Relaxed structures: Cmcm NiB(010) on P42/mnm GeO2(100)

3 cells of NiB(010) on 2 of GeO2(100), with [001] along [001]; the film is strained by +0.9% and −2.8% in the plane and +0.8% along its normal. The learned potential PET-MAD placed the film on the substrate, for up to three pairs of terminations. DFT then relaxed up to 6 Å on each side of the interface, with the rest of the substrate held and the rest of the film rigid, and the same atoms of each slab alone.

The interface (18 B, 16 Ge, 18 Ni and 32 O atoms), relaxed in r2SCAN+rVV10:
84
Lattice="2.8753 0 0 0 8.7991 0 0 0 43.2" pbc="T T F"
O 2.874 1.603 7.238
O 2.874 6.002 7.238
Ge 1.437 2.125 8.21
Ge 1.437 6.524 8.21
O 0 3.203 8.981
O 0 7.603 8.981
O 1.438 0.923 9.595
O 1.438 5.323 9.595
Ge 0 0.002 10.409
Ge 0 4.402 10.409
O 1.438 3.545 11.253
O 1.438 7.944 11.253
O 0 1.345 11.761
O 0 5.744 11.761
Ge 1.438 2.2 12.612
Ge 1.438 6.599 12.612
O 0 3.055 13.467
O 0 7.455 13.467
O 1.438 0.856 13.956
O 1.438 5.255 13.956
Ge 0 0 14.811
Ge 0 4.4 14.811
O 1.438 3.544 15.667
O 1.438 7.943 15.667
O 0 1.344 16.155
O 0 5.744 16.155
Ge 1.438 2.2 17.011
Ge 1.438 6.599 17.011
O 0 3.055 17.867
O 0 7.455 17.867
O 1.438 0.856 18.355
O 1.438 5.255 18.355
Ge 0 0 19.211
Ge 0 4.4 19.211
O 1.438 3.548 20.048
O 1.438 7.937 20.075
O 0 1.351 20.56
O 0 5.727 20.603
Ge 1.438 2.228 21.396
Ge 1.438 6.59 21.444
O 0.001 3.137 22.217
O 0.001 7.506 22.275
O 1.439 1.006 22.808
O 1.439 5.382 22.91
Ge 0.002 8.792 23.586
Ge 0.001 4.315 23.652
O 1.439 3.592 24.555
O 1.44 8.283 24.617
Ni 1.441 3.066 26.544
Ni 1.441 0.227 26.613
Ni 1.441 6.07 26.657
B 0.004 1.657 27.043
B 0.004 4.626 27.09
B 0.004 7.501 27.155
B 1.441 1.671 28.084
B 1.441 4.575 28.082
B 1.441 7.542 28.126
Ni 0.004 0.206 28.722
Ni 0.004 3.138 28.69
Ni 0.004 6.055 28.761
Ni 1.442 1.678 30.205
Ni 1.442 4.586 30.218
Ni 1.442 7.539 30.227
B 0.004 0.209 30.784
B 0.004 3.133 30.779
B 0.004 6.063 30.793
B 1.442 0.202 31.811
B 1.442 3.135 31.811
B 1.442 6.068 31.811
Ni 0.001 1.668 32.371
Ni 0.001 4.601 32.371
Ni 0.001 7.535 32.371
Ni 1.44 0.202 33.866
Ni 1.44 3.135 33.866
Ni 1.44 6.068 33.866
B 0.003 1.672 34.47
B 0.003 4.605 34.47
B 0.003 7.538 34.47
B 1.441 1.671 35.525
B 1.441 4.604 35.525
B 1.441 7.537 35.525
Ni 0.004 0.207 35.931
Ni 0.004 3.14 35.931
Ni 0.004 6.073 35.931

The strained slab of Cmcm NiB(010) alone (18 B and 18 Ni atoms), relaxed in r2SCAN+rVV10:
36
Lattice="2.8753 0 0 0 8.7991 0 0 0 22.4" pbc="T T F"
Ni 1.443 0.234 6.56
Ni 1.443 3.167 6.56
Ni 1.443 6.1 6.56
B 0.005 1.7 6.954
B 0.005 4.633 6.954
B 0.005 7.566 6.954
B 1.443 1.7 8.003
B 1.443 4.633 8.003
B 1.443 7.566 8.003
Ni 0.005 0.234 8.631
Ni 0.005 3.167 8.631
Ni 0.005 6.1 8.631
Ni 1.443 1.7 10.114
Ni 1.443 4.633 10.114
Ni 1.443 7.566 10.114
B 0.005 0.233 10.686
B 0.005 3.166 10.686
B 0.005 6.099 10.686
B 1.443 0.233 11.711
B 1.443 3.166 11.711
B 1.443 6.099 11.711
Ni 0.002 1.7 12.271
Ni 0.002 4.633 12.271
Ni 0.002 7.566 12.271
Ni 1.441 0.233 13.766
Ni 1.441 3.167 13.766
Ni 1.441 6.1 13.766
B 0.004 1.703 14.37
B 0.004 4.636 14.37
B 0.004 7.569 14.37
B 1.442 1.702 15.425
B 1.442 4.635 15.425
B 1.442 7.568 15.425
Ni 0.005 0.238 15.831
Ni 0.005 3.171 15.831
Ni 0.005 6.105 15.831
